Relaxed structures: Zn3Al2S5Se

Biaxial strain was applied to Zn3Al2S5Se in the (0001) plane. Positive strain is tensile. Indices refer to the conventional cell of the ordered crystal (R3). The atoms and the rest of the lattice relaxed, so that the only stress is the imposed one.

Zn3Al2S5Se (R3), -0.5% biaxial strain in the (0001) plane, relaxed in r2SCAN:
{"group": "R3", "cell": {"a": 6.604, "c": 18.425}, "sites": [["Al", "3a", 0, 0, 0.4972], ["Al", "3a", 0, 0, 0.8348], ["S", "3a", 0, 0, 0.3727], ["S", "3a", 0, 0, 0.7108], ["S", "9b", 0.0026, 0.355, 0.2062], ["Se", "3a", 0, 0, 0.0564], ["Zn", "9b", 0.0154, 0.3428, 0.6662]]}

Zn3Al2S5Se (R3), -0.5% biaxial strain in the (0001) plane, relaxed in PBEsol:
{"group": "R3", "cell": {"a": 6.552, "c": 18.296}, "sites": [["Al", "3a", 0, 0, 0.1647], ["Al", "3a", 0, 0, 0.5024], ["S", "3a", 0, 0, 0.2899], ["S", "3a", 0, 0, 0.6278], ["S", "9b", 0.0127, 0.3358, 0.1275], ["Se", "3a", 0, 0, 0.9418], ["Zn", "9b", 0.0058, 0.3232, 0.0006]]}

Zn3Al2S5Se (R3), -1% biaxial strain in the (0001) plane, relaxed in r2SCAN:
{"group": "R3", "cell": {"a": 6.571, "c": 18.471}, "sites": [["Al", "3a", 0, 0, 0.1652], ["Al", "3a", 0, 0, 0.5027], ["S", "3a", 0, 0, 0.2889], ["S", "3a", 0, 0, 0.6269], ["S", "9b", 0.0188, 0.3359, 0.1271], ["Se", "3a", 0, 0, 0.9436], ["Zn", "9b", 0.0058, 0.3241, 0.0007]]}

Zn3Al2S5Se (R3), -1% biaxial strain in the (0001) plane, relaxed in PBEsol:
{"group": "R3", "cell": {"a": 6.519, "c": 18.342}, "sites": [["Al", "3a", 0, 0, 0.1648], ["Al", "3a", 0, 0, 0.5023], ["S", "3a", 0, 0, 0.2897], ["S", "3a", 0, 0, 0.6273], ["S", "9b", 0.0099, 0.3358, 0.1274], ["Se", "3a", 0, 0, 0.9417], ["Zn", "9b", 0.0057, 0.3232, 0.001]]}

Zn3Al2S5Se (R3), -1.5% biaxial strain in the (0001) plane, relaxed in r2SCAN:
{"group": "R3", "cell": {"a": 6.537, "c": 18.516}, "sites": [["Al", "3a", 0, 0, 0.1652], ["Al", "3a", 0, 0, 0.5026], ["S", "3a", 0, 0, 0.2887], ["S", "3a", 0, 0, 0.6265], ["S", "9b", 0.0161, 0.3359, 0.127], ["Se", "3a", 0, 0, 0.9436], ["Zn", "9b", 0.0057, 0.3242, 0.0011]]}

Zn3Al2S5Se (R3), -1.5% biaxial strain in the (0001) plane, relaxed in PBEsol:
{"group": "R3", "cell": {"a": 6.486, "c": 18.388}, "sites": [["Al", "3a", 0, 0, 0.1649], ["Al", "3a", 0, 0, 0.5022], ["S", "3a", 0, 0, 0.2894], ["S", "3a", 0, 0, 0.6269], ["S", "9b", 0.0073, 0.3358, 0.1273], ["Se", "3a", 0, 0, 0.9416], ["Zn", "9b", 0.0055, 0.3232, 0.0013]]}

Zn3Al2S5Se (R3), -1.5% biaxial strain in the (0001) plane, other dimensions held, relaxed in r2SCAN:
{"group": "R3", "cell": {"a": 6.537, "c": 18.38}, "sites": [["Al", "3a", 0, 0, 0.1651], ["Al", "3a", 0, 0, 0.5025], ["S", "3a", 0, 0, 0.2891], ["S", "3a", 0, 0, 0.6269], ["S", "9b", 0.0155, 0.3358, 0.1273], ["Se", "3a", 0, 0, 0.9429], ["Zn", "9b", 0.0055, 0.3237, 0.0008]]}

Zn3Al2S5Se (R3), -1.5% biaxial strain in the (0001) plane, other dimensions held, relaxed in PBEsol:
{"group": "R3", "cell": {"a": 6.486, "c": 18.25}, "sites": [["Al", "3a", 0, 0, 0.1647], ["Al", "3a", 0, 0, 0.502], ["S", "3a", 0, 0, 0.2899], ["S", "3a", 0, 0, 0.6272], ["S", "9b", 0.0065, 0.3356, 0.1276], ["Se", "3a", 0, 0, 0.941], ["Zn", "9b", 0.0053, 0.3227, 0.0011]]}
